Relaxed structures from a DFT study of Cu on Sn's site in SnO2 (P42/mnm)

They can include metastable forms and reference structures, such as a clean host or a free molecule. Learned potentials proposed many of the starting structures, and made any amorphous part.

A periodic cell (CuO80Sn39, charge +1, net moment 4 μB), relaxed in HSE06:
120
Lattice="9.5091 -4.7546 -6.3757 -4.7546 -9.5091 6.3757 -9.5091 4.7546 -6.3757" pbc="T T T"
O 0.924 -0.922 -11.194
O 1.45 -3.297 -9.563
O -1.447 -1.421 -9.579
O -3.261 1.438 -9.597
Sn 0.085 -0.083 -9.543
O -3.845 -5.675 -7.965
O -0.92 -3.822 -7.969
O 3.859 -3.835 -7.969
Sn -2.373 -2.369 -7.971
Sn 2.395 -2.404 -7.965
O -3.823 -0.916 -7.97
O -5.657 0.926 -7.98
O 0.947 -0.946 -7.936
O -3.384 -8.075 -6.375
O -1.48 -6.217 -6.376
O 3.296 -6.218 -6.376
Sn -0.009 -4.757 -6.376
Sn 4.759 -4.776 -6.376
Sn -4.747 -4.739 -6.375
O -3.297 -3.287 -6.376
O 1.476 -3.329 -6.376
O 6.223 -3.294 -6.375
O -6.213 -1.452 -6.376
O -1.451 -1.448 -6.376
Sn -4.753 0.005 -6.376
O -8.033 1.425 -6.375
O -3.271 1.443 -6.375
Cu -9.414 4.657 -6.376
O -5.65 -8.613 -4.882
O -0.937 -8.598 -4.803
O 3.824 -8.591 -4.776
Sn -2.403 -7.152 -4.801
Sn 2.366 -7.135 -4.781
Sn 7.163 -7.118 -4.797
Sn -7.218 -7.04 -4.791
O -3.844 -5.674 -4.786
O 0.908 -5.683 -4.784
O 5.696 -5.673 -4.786
O -5.688 -3.833 -4.785
O -0.92 -3.822 -4.782
O 3.859 -3.835 -4.782
Sn -7.141 -2.372 -4.782
Sn -2.373 -2.369 -4.78
Sn 2.395 -2.404 -4.786
O -8.601 -0.929 -4.775
O -3.822 -0.916 -4.781
O 0.947 -0.946 -4.815
O -5.657 0.926 -4.771
Sn -7.132 2.369 -4.79
O -1.472 -10.957 -3.189
Sn -0.03 -9.488 -3.204
Sn 4.762 -9.489 -3.181
O 1.443 -8.053 -3.187
O -3.344 -8.048 -3.208
O 6.224 -8.035 -3.195
O -6.191 -6.233 -3.222
O -1.482 -6.216 -3.205
O 3.297 -6.214 -3.191
Sn -0.01 -4.763 -3.191
Sn 4.762 -4.77 -3.189
Sn -9.539 -4.733 -3.171
Sn -4.747 -4.734 -3.194
O -8.067 -3.298 -3.188
O -3.285 -3.28 -3.18
O 1.45 -3.297 -3.188
O -10.991 -1.461 -3.17
O -6.212 -1.46 -3.184
O -1.447 -1.421 -3.172
Sn 0.086 -0.083 -3.209
Sn -9.52 -0.008 -3.184
Sn -4.747 -0.015 -3.186
O -3.262 1.438 -3.154
Sn 2.291 -11.794 -1.584
O 0.87 -10.383 -1.585
O -5.652 -8.607 -1.627
O -0.967 -8.568 -1.613
O 3.821 -8.587 -1.59
Sn -7.109 -7.146 -1.603
Sn -2.402 -7.107 -1.6
Sn 2.368 -7.127 -1.594
O -8.575 -5.689 -1.612
O -3.847 -5.662 -1.597
O 0.908 -5.683 -1.6
O -10.447 -3.844 -1.573
O -5.685 -3.836 -1.599
O -0.917 -3.832 -1.594
Sn -11.912 -2.398 -1.574
Sn -7.144 -2.381 -1.594
Sn -2.346 -2.363 -1.578
Sn 2.377 -2.385 -1.586
O -8.601 -0.929 -1.591
O -3.813 -0.918 -1.59
O 0.924 -0.922 -1.557
O -1.446 -10.973 0
O 3.29 -10.965 0
Sn -4.761 -9.497 0
Sn -0.069 -9.449 0
O -3.313 -8.039 0
O 1.433 -8.043 0
O -10.938 -6.24 0
O -6.193 -6.226 0
O -1.469 -6.202 0
Sn -9.494 -4.784 0
Sn 0.001 -4.76 0
Sn -4.761 -4.738 0
O -8.055 -3.312 0
O -3.286 -3.284 0
O -1.421 -1.39 0
O 0.87 -10.383 1.586
O -5.652 -8.607 1.627
O -0.967 -8.568 1.613
Sn -7.109 -7.146 1.603
Sn -2.402 -7.107 1.6
O -8.575 -5.688 1.612
O -3.847 -5.662 1.598
O -0.917 -3.832 1.594
O -1.473 -10.957 3.189
O -3.344 -8.049 3.209
O -6.191 -6.233 3.222
O -5.65 -8.614 4.881

A periodic cell (CuO80Sn39, net moment 3 μB), relaxed in HSE06:
120
Lattice="9.5091 -4.7546 -6.3757 -4.7546 -9.5091 6.3757 -9.5091 4.7546 -6.3757" pbc="T T T"
O 0.905 -0.897 -11.213
O 1.438 -3.284 -9.57
O -1.472 -1.462 -9.566
Sn -0.002 0.002 -9.62
O -3.289 1.444 -9.571
O -3.834 -5.679 -7.968
O -0.928 -3.826 -7.968
O 3.82 -3.836 -7.976
Sn -2.381 -2.364 -7.955
Sn 2.363 -2.366 -7.974
O -3.844 -0.915 -7.966
O 0.91 -0.914 -7.986
O -5.69 0.938 -7.975
Cu -4.658 -9.412 -6.376
O -3.295 -8.061 -6.376
O -1.457 -6.216 -6.376
O 3.304 -6.21 -6.376
Sn -4.755 -4.76 -6.376
Sn -0.006 -4.756 -6.376
Sn 4.734 -4.737 -6.376
O -3.303 -3.295 -6.376
O 1.449 -3.295 -6.376
O 6.19 -3.297 -6.376
O -6.223 -1.445 -6.376
O -1.456 -1.445 -6.376
Sn -4.778 0.022 -6.376
O -8.05 1.442 -6.376
O -3.297 1.451 -6.376
O -5.655 -8.602 -4.839
O -0.906 -8.588 -4.777
O 3.85 -8.579 -4.785
Sn -7.104 -7.161 -4.795
Sn -2.386 -7.15 -4.787
Sn 2.377 -7.131 -4.782
O -3.834 -5.679 -4.783
O 0.924 -5.669 -4.782
O 5.699 -5.667 -4.798
O -5.678 -3.832 -4.783
O -0.928 -3.826 -4.784
O 3.82 -3.835 -4.776
Sn -7.13 -2.378 -4.781
Sn -2.381 -2.364 -4.796
Sn 2.363 -2.366 -4.778
O -8.596 -0.92 -4.773
O -3.844 -0.915 -4.786
O 0.91 -0.914 -4.766
O -5.691 0.938 -4.777
Sn -7.159 2.412 -4.792
Sn 7.089 -7.163 -4.727
O -1.462 -10.959 -3.189
Sn 0.01 -9.52 -3.185
Sn 4.743 -9.527 -3.182
O 1.465 -8.056 -3.189
O 6.191 -8.064 -3.157
O -3.295 -8.049 -3.183
O -6.205 -6.224 -3.188
O -1.458 -6.2 -3.191
O 3.306 -6.21 -3.191
Sn -9.499 -4.765 -3.191
Sn -4.766 -4.772 -3.194
Sn -0.005 -4.746 -3.192
Sn 4.749 -4.741 -3.183
O -8.045 -3.301 -3.187
O -3.318 -3.309 -3.219
O 1.438 -3.284 -3.182
O -6.203 -1.455 -3.185
O -1.472 -1.461 -3.186
O -10.967 -1.446 -3.185
Sn -9.514 0.009 -3.184
Sn -4.76 0.013 -3.193
O -3.29 1.444 -3.181
Sn -0.002 0.002 -3.132
Sn 2.405 -11.915 -1.582
O 0.934 -10.446 -1.597
O -5.673 -8.595 -1.611
O -0.908 -8.59 -1.591
O 3.831 -8.587 -1.593
Sn -7.127 -7.145 -1.596
Sn -2.366 -7.136 -1.597
Sn 2.379 -7.132 -1.595
O -8.573 -5.679 -1.595
O -3.814 -5.657 -1.591
O 0.913 -5.674 -1.603
O -10.415 -3.833 -1.599
O -5.659 -3.825 -1.591
O -0.922 -3.798 -1.575
Sn -11.896 -2.396 -1.589
Sn -7.132 -2.376 -1.594
Sn -2.42 -2.408 -1.649
Sn 2.351 -2.342 -1.584
O -8.585 -0.915 -1.594
O -3.81 -0.913 -1.578
O 0.905 -0.898 -1.538
O -1.459 -10.967 0
O 3.284 -10.944 0
Sn -4.75 -9.5 0
Sn 0.017 -9.527 0
O -3.295 -8.045 0
O 1.455 -8.048 0
O -10.94 -6.221 0
O -6.199 -6.221 0
O -1.451 -6.203 0
Sn -9.504 -4.758 0
Sn -4.754 -4.761 0
Sn 0.012 -4.763 0
O -8.045 -3.3 0
O -3.274 -3.264 0
O -1.377 -1.369 0
O 0.934 -10.446 1.597
O -5.673 -8.595 1.61
O -0.908 -8.59 1.59
Sn -7.127 -7.145 1.595
Sn -2.366 -7.136 1.596
O -8.573 -5.679 1.594
O -3.814 -5.657 1.591
O -0.922 -3.798 1.575
O -1.462 -10.959 3.188
O -3.295 -8.049 3.183
O -6.205 -6.224 3.188
O -5.654 -8.602 4.838

A periodic cell (CuO80Sn39, charge -1, net moment 2 μB), relaxed in HSE06:
120
Lattice="9.5091 -4.7546 -6.3757 -4.7546 -9.5091 6.3757 -9.5091 4.7546 -6.3757" pbc="T T T"
O 0.904 -0.907 -11.201
O 1.439 -3.299 -9.566
O -1.459 -1.45 -9.554
Sn 0 0 -9.619
O -3.291 1.455 -9.563
O -3.827 -5.669 -7.971
O -0.934 -3.835 -7.968
O 3.817 -3.83 -7.97
Sn -2.388 -2.37 -7.973
Sn 2.359 -2.374 -7.972
O -3.847 -0.912 -7.964
O 0.913 -0.918 -7.981
O -5.692 0.94 -7.975
O -3.328 -8.086 -6.376
O -1.463 -6.23 -6.376
O 3.298 -6.207 -6.376
Sn -4.753 -4.756 -6.376
Sn -0.018 -4.764 -6.376
Sn 4.754 -4.744 -6.376
O -3.304 -3.294 -6.376
O 1.438 -3.3 -6.376
O 6.187 -3.278 -6.376
O -1.463 -1.453 -6.376
O -6.22 -1.445 -6.376
Sn -4.773 0.027 -6.376
Sn 0 0 -6.376
O -8.041 1.428 -6.376
O -3.292 1.46 -6.376
O -5.658 -8.601 -4.825
O -0.913 -8.6 -4.779
O 3.836 -8.586 -4.784
Sn -7.094 -7.163 -4.791
Sn -2.41 -7.175 -4.799
Sn 2.377 -7.131 -4.782
Sn 7.165 -7.088 -4.799
O -3.827 -5.669 -4.781
O 0.919 -5.676 -4.784
O 5.668 -5.663 -4.778
O -5.665 -3.82 -4.779
O -0.934 -3.835 -4.784
O 3.817 -3.83 -4.782
Sn -7.132 -2.377 -4.782
Sn -2.388 -2.37 -4.779
Sn 2.359 -2.374 -4.779
O -8.598 -0.934 -4.779
O -3.847 -0.912 -4.787
O 0.913 -0.918 -4.77
O -5.692 0.94 -4.776
Sn -7.17 2.409 -4.791
O -1.463 -10.964 -3.188
Sn 0.008 -9.524 -3.185
Sn 4.77 -9.501 -3.19
O -3.296 -8.058 -3.178
O 1.461 -8.058 -3.189
O 6.216 -8.037 -3.204
O -6.193 -6.21 -3.191
O -1.461 -6.226 -3.204
O 3.294 -6.205 -3.189
Sn -9.501 -4.769 -3.19
Sn -0.015 -4.762 -3.19
Sn -4.739 -4.746 -3.186
Sn 4.747 -4.739 -3.185
O -8.048 -3.304 -3.187
O -3.293 -3.282 -3.171
O 1.439 -3.299 -3.185
O -10.97 -1.471 -3.172
O -6.215 -1.45 -3.187
O -1.458 -1.45 -3.198
Sn -9.524 -0.007 -3.186
Sn -4.763 0.015 -3.191
O -3.291 1.456 -3.188
Sn 0 0 -3.133
Sn 2.416 -11.917 -1.585
O 0.937 -10.448 -1.599
O -5.668 -8.59 -1.606
O -0.907 -8.596 -1.589
O 3.844 -8.574 -1.597
Sn -7.113 -7.134 -1.597
Sn -2.366 -7.138 -1.597
Sn 2.377 -7.131 -1.594
O -8.571 -5.679 -1.594
O -3.82 -5.673 -1.592
O 0.911 -5.688 -1.597
O -10.422 -3.845 -1.597
O -5.673 -3.832 -1.592
O -0.927 -3.84 -1.595
Sn -11.92 -2.42 -1.577
Sn -7.132 -2.377 -1.594
Sn -2.344 -2.333 -1.577
Sn 2.339 -2.346 -1.585
O -8.59 -0.922 -1.592
O -3.841 -0.909 -1.597
O 0.904 -0.908 -1.551
O -1.463 -10.968 0
O 3.287 -10.936 0
Sn 0.019 -9.536 0
O -3.291 -8.055 0
O 1.465 -8.064 0
O -10.941 -6.23 0
O -6.192 -6.209 0
O -1.45 -6.215 0
Sn -9.508 -4.764 0
Sn -0.001 -4.752 0
Sn -4.736 -4.744 0
O -8.052 -3.301 0
O -3.291 -3.278 0
O -1.426 -1.422 0
Cu 0 0.001 0
O 0.937 -10.448 1.599
O -5.668 -8.59 1.605
O -0.907 -8.596 1.589
Sn -7.113 -7.134 1.596
Sn -2.366 -7.138 1.597
O -8.571 -5.678 1.594
O -3.82 -5.673 1.592
O -0.927 -3.839 1.595
O -1.463 -10.964 3.187
O -3.296 -8.058 3.178
O -6.193 -6.209 3.19
O -5.659 -8.601 4.825

A periodic cell (CuO80Sn39, charge +1, net moment 4 μB), relaxed in DD-r2SCAN (24.3% exact exchange):
120
Lattice="9.4416 -4.7208 -6.343 -4.7208 -9.4416 6.343 -9.4416 4.7208 -6.343" pbc="T T T"
O 0.922 -0.919 -11.14
O 1.441 -3.278 -9.514
O -1.43 -1.411 -9.531
Sn 0.092 -0.088 -9.493
O -3.234 1.423 -9.548
O -3.812 -5.64 -7.924
O -0.911 -3.796 -7.928
O 3.836 -3.809 -7.928
Sn -2.351 -2.355 -7.93
Sn 2.383 -2.391 -7.924
O -3.788 -0.914 -7.929
O 0.947 -0.945 -7.894
O -5.613 0.919 -7.94
O -3.363 -8.028 -6.343
O -1.465 -6.174 -6.343
O 3.28 -6.174 -6.343
Sn -4.709 -4.708 -6.343
Sn -0.006 -4.728 -6.343
Sn 4.732 -4.744 -6.343
O -3.27 -3.269 -6.343
O 1.469 -3.312 -6.343
O 6.182 -3.275 -6.343
O -6.162 -1.442 -6.343
O -1.435 -1.438 -6.343
Sn -4.714 0.003 -6.343
O -7.973 1.41 -6.343
O -3.244 1.429 -6.343
Cu -9.339 4.616 -6.343
O -5.608 -8.552 -4.86
O -0.929 -8.539 -4.779
O 3.799 -8.531 -4.751
Sn -2.383 -7.107 -4.778
Sn 2.354 -7.087 -4.757
Sn 7.119 -7.068 -4.774
Sn -7.162 -6.992 -4.767
O -3.812 -5.64 -4.762
O 0.908 -5.648 -4.76
O 5.665 -5.636 -4.761
O -5.644 -3.807 -4.76
O -0.911 -3.796 -4.757
O 3.836 -3.809 -4.758
Sn -7.085 -2.358 -4.757
Sn -2.351 -2.355 -4.755
Sn 2.383 -2.391 -4.762
O -8.533 -0.927 -4.75
O -3.788 -0.913 -4.757
O 0.947 -0.945 -4.791
Sn -7.077 2.349 -4.765
O -5.614 0.919 -4.746
O -1.457 -10.88 -3.172
Sn -0.025 -9.423 -3.187
Sn 4.733 -9.424 -3.165
O -3.319 -7.996 -3.192
O 1.435 -8 -3.17
O 6.183 -7.982 -3.179
O -6.14 -6.189 -3.206
O -1.466 -6.173 -3.19
O 3.281 -6.171 -3.175
Sn -9.467 -4.702 -3.155
Sn -4.709 -4.703 -3.178
Sn -0.006 -4.732 -3.175
Sn 4.735 -4.738 -3.172
O -8.007 -3.279 -3.172
O -3.258 -3.261 -3.163
O 1.441 -3.278 -3.171
O -10.907 -1.452 -3.153
O -6.16 -1.45 -3.168
O -1.43 -1.411 -3.155
Sn 0.092 -0.088 -3.192
Sn -9.448 -0.012 -3.168
Sn -4.707 -0.017 -3.17
O -3.234 1.423 -3.137
Sn 2.28 -11.713 -1.576
O 0.869 -10.312 -1.577
O -5.609 -8.547 -1.62
O -0.958 -8.508 -1.605
O 3.797 -8.527 -1.582
Sn -7.053 -7.098 -1.595
Sn -2.381 -7.059 -1.592
Sn 2.357 -7.079 -1.586
O -8.507 -5.653 -1.604
O -3.813 -5.626 -1.589
O 0.908 -5.648 -1.592
O -10.37 -3.818 -1.564
O -5.642 -3.81 -1.591
O -0.907 -3.805 -1.585
Sn -11.825 -2.386 -1.564
Sn -7.088 -2.366 -1.586
Sn 2.365 -2.371 -1.577
Sn -2.322 -2.348 -1.568
O -8.534 -0.927 -1.583
O -3.777 -0.915 -1.581
O 0.922 -0.919 -1.545
O -1.429 -10.896 0
O 3.273 -10.888 0
Sn -4.723 -9.432 0
Sn -0.065 -9.383 0
O -3.287 -7.987 0
O 1.425 -7.99 0
O -10.853 -6.197 0
O -6.142 -6.182 0
O -1.453 -6.16 0
Sn -9.421 -4.753 0
Sn -4.722 -4.706 0
Sn 0.006 -4.73 0
O -7.995 -3.294 0
O -3.259 -3.264 0
O -1.398 -1.377 0
O 0.869 -10.313 1.577
O -5.609 -8.547 1.62
O -0.958 -8.508 1.605
Sn -7.053 -7.098 1.595
Sn -2.381 -7.059 1.593
O -8.507 -5.653 1.605
O -3.813 -5.626 1.59
O -0.907 -3.805 1.586
O -1.457 -10.88 3.173
O -3.319 -7.996 3.193
O -6.14 -6.189 3.206
O -5.608 -8.552 4.861

A periodic cell (CuO80Sn39, net moment 3 μB), relaxed in DD-r2SCAN (24.3% exact exchange):
120
Lattice="9.4416 -4.7208 -6.343 -4.7208 -9.4416 6.343 -9.4416 4.7208 -6.343" pbc="T T T"
O 0.899 -0.894 -11.163
Sn -0.003 -0.001 -9.574
O 1.425 -3.263 -9.522
O -1.46 -1.451 -9.518
O -3.268 1.429 -9.522
O -3.805 -5.643 -7.927
O -0.924 -3.799 -7.927
O 3.789 -3.808 -7.935
Sn 2.345 -2.351 -7.933
Sn -2.364 -2.348 -7.914
O -3.816 -0.912 -7.924
O 0.904 -0.912 -7.946
O -5.653 0.932 -7.934
Cu -4.626 -9.348 -6.343
O -3.275 -8.01 -6.343
O -1.445 -6.172 -6.343
O 3.282 -6.167 -6.343
Sn -4.721 -4.728 -6.343
Sn -0.007 -4.725 -6.343
Sn 4.698 -4.705 -6.343
O -3.282 -3.275 -6.343
O 1.435 -3.275 -6.343
O 6.143 -3.278 -6.343
O -6.177 -1.435 -6.343
O -1.443 -1.434 -6.343
Sn -4.745 0.02 -6.343
O -7.996 1.427 -6.343
O -3.276 1.437 -6.343
O -5.615 -8.542 -4.821
O -0.902 -8.527 -4.752
O 3.821 -8.519 -4.76
Sn -7.053 -7.112 -4.77
Sn -2.371 -7.103 -4.763
Sn 2.359 -7.083 -4.757
O -3.805 -5.643 -4.759
O 0.92 -5.633 -4.756
O 5.66 -5.63 -4.775
O -5.64 -3.805 -4.758
O -0.924 -3.799 -4.758
O 3.789 -3.808 -4.751
Sn -7.08 -2.363 -4.756
Sn 2.345 -2.351 -4.753
Sn -2.364 -2.348 -4.772
O -3.816 -0.912 -4.761
O -5.653 0.931 -4.751
Sn -7.109 2.394 -4.768
Sn 7.035 -7.117 -4.701
O -8.533 -0.918 -4.747
O 0.904 -0.912 -4.74
O -1.451 -10.881 -3.173
Sn 0.009 -9.455 -3.168
Sn 4.709 -9.462 -3.164
O -3.275 -7.997 -3.167
O 1.452 -8.003 -3.172
O -6.159 -6.182 -3.172
O -1.447 -6.157 -3.175
O 3.285 -6.166 -3.175
Sn -9.432 -4.734 -3.174
Sn -4.733 -4.741 -3.178
Sn -0.006 -4.714 -3.175
Sn 4.715 -4.71 -3.166
O -7.99 -3.282 -3.171
O -3.297 -3.29 -3.204
O 1.425 -3.263 -3.164
O -1.46 -1.451 -3.168
O -10.889 -1.436 -3.168
O -6.157 -1.446 -3.168
Sn -9.448 0.006 -3.168
Sn -4.727 0.011 -3.176
O -3.268 1.429 -3.163
O 6.144 -8.011 -3.138
Sn -0.003 -0.001 -3.112
Sn 2.389 -11.833 -1.572
O 0.929 -10.377 -1.589
O -5.635 -8.536 -1.604
O -0.904 -8.53 -1.582
O 3.802 -8.526 -1.585
Sn -7.077 -7.097 -1.587
Sn -2.35 -7.088 -1.588
Sn 2.361 -7.084 -1.587
O -8.51 -5.643 -1.586
O -3.785 -5.621 -1.583
O 0.908 -5.639 -1.595
O -10.343 -3.806 -1.59
O -5.621 -3.798 -1.583
O -0.918 -3.771 -1.565
Sn -11.812 -2.382 -1.58
Sn -7.083 -2.362 -1.586
Sn -2.407 -2.396 -1.642
Sn 2.333 -2.327 -1.574
O -8.522 -0.912 -1.586
O -3.781 -0.91 -1.568
O 0.899 -0.894 -1.522
O -1.448 -10.889 0
O 3.261 -10.865 0
Sn 0.017 -9.462 0
Sn -4.716 -9.434 0
O -3.274 -7.992 0
O 1.442 -7.996 0
O -10.86 -6.178 0
O -6.153 -6.178 0
O -1.44 -6.16 0
Sn -9.437 -4.727 0
Sn -4.72 -4.729 0
Sn 0.012 -4.733 0
O -7.99 -3.281 0
O -3.253 -3.245 0
O -1.366 -1.359 0
O 0.929 -10.377 1.59
O -5.635 -8.536 1.604
O -0.904 -8.53 1.582
Sn -7.077 -7.097 1.588
Sn -2.35 -7.088 1.589
O -8.51 -5.643 1.587
O -3.785 -5.621 1.584
O -0.918 -3.771 1.566
O -1.451 -10.881 3.173
O -3.275 -7.997 3.167
O -6.159 -6.182 3.173
O -5.615 -8.542 4.821

A periodic cell (CuO80Sn39, charge -1, net moment 2 μB), relaxed in DD-r2SCAN (24.3% exact exchange):
120
Lattice="9.4416 -4.7208 -6.343 -4.7208 -9.4416 6.343 -9.4416 4.7208 -6.343" pbc="T T T"
O 0.898 -0.902 -11.149
Sn 0 0 -9.571
O 1.426 -3.277 -9.518
O -1.446 -1.437 -9.504
O -3.269 1.443 -9.514
O -3.799 -5.631 -7.929
O -0.93 -3.806 -7.926
O 3.787 -3.801 -7.929
Sn -2.371 -2.353 -7.932
Sn 2.341 -2.358 -7.931
O -3.818 -0.907 -7.923
O 0.908 -0.913 -7.941
O -5.654 0.935 -7.935
O -3.311 -8.035 -6.343
O -1.453 -6.186 -6.343
O 3.276 -6.162 -6.343
Sn -4.719 -4.722 -6.343
Sn -0.02 -4.731 -6.343
Sn 4.719 -4.71 -6.343
O -3.282 -3.272 -6.343
O 1.425 -3.279 -6.343
O 6.14 -3.256 -6.343
O -6.174 -1.432 -6.343
O -1.451 -1.441 -6.343
Sn -4.74 0.028 -6.343
Sn 0 0 -6.343
O -7.985 1.414 -6.343
O -3.27 1.448 -6.343
O -5.619 -8.539 -4.806
O -0.909 -8.537 -4.754
O 3.807 -8.523 -4.759
Sn -7.044 -7.111 -4.766
Sn -2.396 -7.126 -4.775
Sn 2.36 -7.081 -4.757
Sn 7.116 -7.035 -4.775
O -3.799 -5.631 -4.756
O 0.914 -5.638 -4.759
O 5.629 -5.625 -4.754
O -5.626 -3.79 -4.754
O -0.93 -3.806 -4.759
O 3.787 -3.801 -4.757
Sn -7.081 -2.36 -4.757
Sn -2.371 -2.353 -4.753
Sn 2.341 -2.358 -4.754
O -8.537 -0.93 -4.753
O -3.818 -0.907 -4.762
O -5.654 0.935 -4.751
Sn -7.119 2.391 -4.767
O 0.908 -0.913 -4.744
O -1.452 -10.884 -3.171
Sn 0.008 -9.456 -3.169
Sn 4.736 -9.433 -3.174
O -3.275 -8.004 -3.161
O 1.448 -8.003 -3.172
O 6.17 -7.981 -3.188
O -6.147 -6.164 -3.175
O -1.45 -6.181 -3.189
O 3.272 -6.159 -3.172
Sn -9.434 -4.735 -3.174
Sn -4.705 -4.712 -3.169
Sn -0.016 -4.729 -3.174
Sn 4.713 -4.706 -3.169
O -7.994 -3.282 -3.17
O -3.271 -3.26 -3.154
O 1.426 -3.277 -3.168
O -10.892 -1.46 -3.154
O -6.169 -1.438 -3.17
O -1.446 -1.437 -3.181
Sn -9.458 -0.008 -3.169
Sn -4.729 0.015 -3.174
O -3.269 1.443 -3.171
Sn 0 0 -3.114
Sn 2.398 -11.832 -1.576
O 0.932 -10.376 -1.591
O -5.629 -8.528 -1.598
O -0.903 -8.534 -1.58
O 3.815 -8.511 -1.589
Sn -7.063 -7.083 -1.588
Sn -2.35 -7.088 -1.589
Sn 2.36 -7.081 -1.586
O 0.905 -5.651 -1.589
O -8.508 -5.64 -1.586
O -3.791 -5.635 -1.583
O -10.351 -3.816 -1.589
O -5.635 -3.803 -1.583
O -0.923 -3.81 -1.586
Sn -11.838 -2.406 -1.567
Sn -7.081 -2.36 -1.585
Sn -2.325 -2.315 -1.567
Sn 2.322 -2.33 -1.576
O -8.528 -0.918 -1.583
O -3.812 -0.904 -1.589
O 0.898 -0.902 -1.537
O -1.451 -10.889 0
O 3.264 -10.855 0
Sn 0.019 -9.469 0
O -3.27 -8 0
O 1.453 -8.009 0
O -10.861 -6.185 0
O -6.146 -6.162 0
O -1.439 -6.169 0
Sn -9.441 -4.731 0
Sn -4.702 -4.71 0
Sn -0.002 -4.719 0
O -7.997 -3.279 0
O -3.268 -3.255 0
O -1.411 -1.406 0
Cu 0 0 0
O 0.932 -10.376 1.592
O -5.629 -8.528 1.599
O -0.903 -8.534 1.581
Sn -7.063 -7.083 1.589
Sn -2.35 -7.088 1.59
O -8.508 -5.64 1.586
O -3.791 -5.635 1.584
O -0.923 -3.81 1.587
O -1.452 -10.884 3.172
O -3.275 -8.004 3.162
O -6.147 -6.164 3.175
O -5.619 -8.539 4.806

A periodic cell (CuO80Sn39, charge -1, net moment 2 μB), relaxed in r2SCAN:
120
Lattice="9.5192 -4.7596 -6.4013 -4.7596 -9.5192 6.4013 -9.5192 4.7596 -6.4013" pbc="T T T"
O 0.906 -0.91 -11.244
Sn 0 0 -9.657
O 1.439 -3.304 -9.604
O -1.459 -1.45 -9.591
O -3.296 1.456 -9.601
O -3.83 -5.675 -8.003
O -0.937 -3.839 -7.999
O 3.819 -3.833 -8.001
Sn -2.391 -2.373 -8.005
Sn 2.361 -2.377 -8.004
O -3.851 -0.915 -7.996
O 0.915 -0.92 -8.013
O -5.699 0.942 -8.008
O -3.334 -8.097 -6.401
O -1.465 -6.237 -6.401
O 3.302 -6.213 -6.401
Sn -4.759 -4.762 -6.401
Sn -0.019 -4.769 -6.401
Sn 4.759 -4.749 -6.401
O -3.309 -3.298 -6.401
O 1.438 -3.304 -6.401
O 6.19 -3.281 -6.401
O -1.464 -1.454 -6.401
O -6.226 -1.445 -6.401
Sn -4.779 0.027 -6.401
Sn 0 0 -6.401
O -8.049 1.426 -6.401
O -3.297 1.46 -6.401
O -5.666 -8.608 -4.843
O -0.915 -8.607 -4.797
O 3.838 -8.595 -4.803
Sn -7.103 -7.169 -4.81
Sn -2.414 -7.184 -4.818
Sn 2.38 -7.139 -4.801
Sn 7.173 -7.095 -4.818
O -3.83 -5.675 -4.799
O 0.921 -5.683 -4.803
O 5.674 -5.671 -4.797
O -5.672 -3.822 -4.798
O -0.937 -3.839 -4.803
O 3.819 -3.833 -4.801
Sn -7.14 -2.379 -4.8
Sn -2.391 -2.373 -4.798
Sn 2.361 -2.377 -4.798
O -8.608 -0.937 -4.797
O -3.851 -0.915 -4.806
O 0.915 -0.92 -4.789
O -5.699 0.942 -4.795
Sn -7.177 2.41 -4.81
O -1.463 -10.975 -3.2
Sn 0.008 -9.533 -3.198
Sn 4.775 -9.511 -3.203
O -3.301 -8.068 -3.19
O 1.461 -8.068 -3.201
O 6.221 -8.046 -3.218
O -6.2 -6.214 -3.203
O -1.462 -6.232 -3.218
O 3.298 -6.21 -3.201
Sn -9.511 -4.774 -3.203
Sn -4.745 -4.751 -3.198
Sn -0.016 -4.767 -3.203
Sn 4.751 -4.745 -3.198
O -8.058 -3.308 -3.199
O -3.298 -3.286 -3.183
O 1.439 -3.304 -3.198
O -10.981 -1.473 -3.183
O -6.221 -1.451 -3.2
O -1.459 -1.45 -3.211
Sn -9.535 -0.008 -3.198
Sn -4.768 0.015 -3.203
O -3.297 1.457 -3.201
Sn 0 0 -3.146
Sn 2.417 -11.929 -1.591
O 0.939 -10.46 -1.606
O -5.675 -8.598 -1.612
O -0.909 -8.604 -1.595
O 3.847 -8.582 -1.603
Sn -7.121 -7.141 -1.603
Sn -2.369 -7.146 -1.603
Sn 2.38 -7.139 -1.6
O -8.579 -5.685 -1.6
O -3.823 -5.68 -1.598
O 0.912 -5.696 -1.603
O -10.434 -3.848 -1.604
O -5.681 -3.835 -1.598
O -0.93 -3.844 -1.602
Sn -11.934 -2.424 -1.583
Sn -7.14 -2.379 -1.6
Sn -2.346 -2.335 -1.583
Sn 2.343 -2.349 -1.591
O -8.598 -0.924 -1.598
O -3.845 -0.911 -1.604
O 0.906 -0.91 -1.558
O -1.463 -10.979 0
O 3.288 -10.945 0
Sn 0.019 -9.546 0
O -3.296 -8.065 0
O 1.466 -8.074 0
O -10.95 -6.237 0
O -6.198 -6.214 0
O -1.451 -6.22 0
Sn -9.519 -4.769 0
Sn -0.002 -4.757 0
Sn -4.741 -4.75 0
O -8.062 -3.305 0
O -3.295 -3.282 0
O -1.426 -1.422 0
Cu 0 0 0
O 0.939 -10.46 1.607
O -5.675 -8.598 1.612
O -0.909 -8.604 1.595
Sn -7.121 -7.141 1.603
Sn -2.369 -7.146 1.604
O -8.579 -5.685 1.601
O -3.823 -5.68 1.598
O -0.93 -3.843 1.602
O -1.464 -10.975 3.2
O -3.301 -8.068 3.19
O -6.2 -6.214 3.203
O -5.666 -8.608 4.843
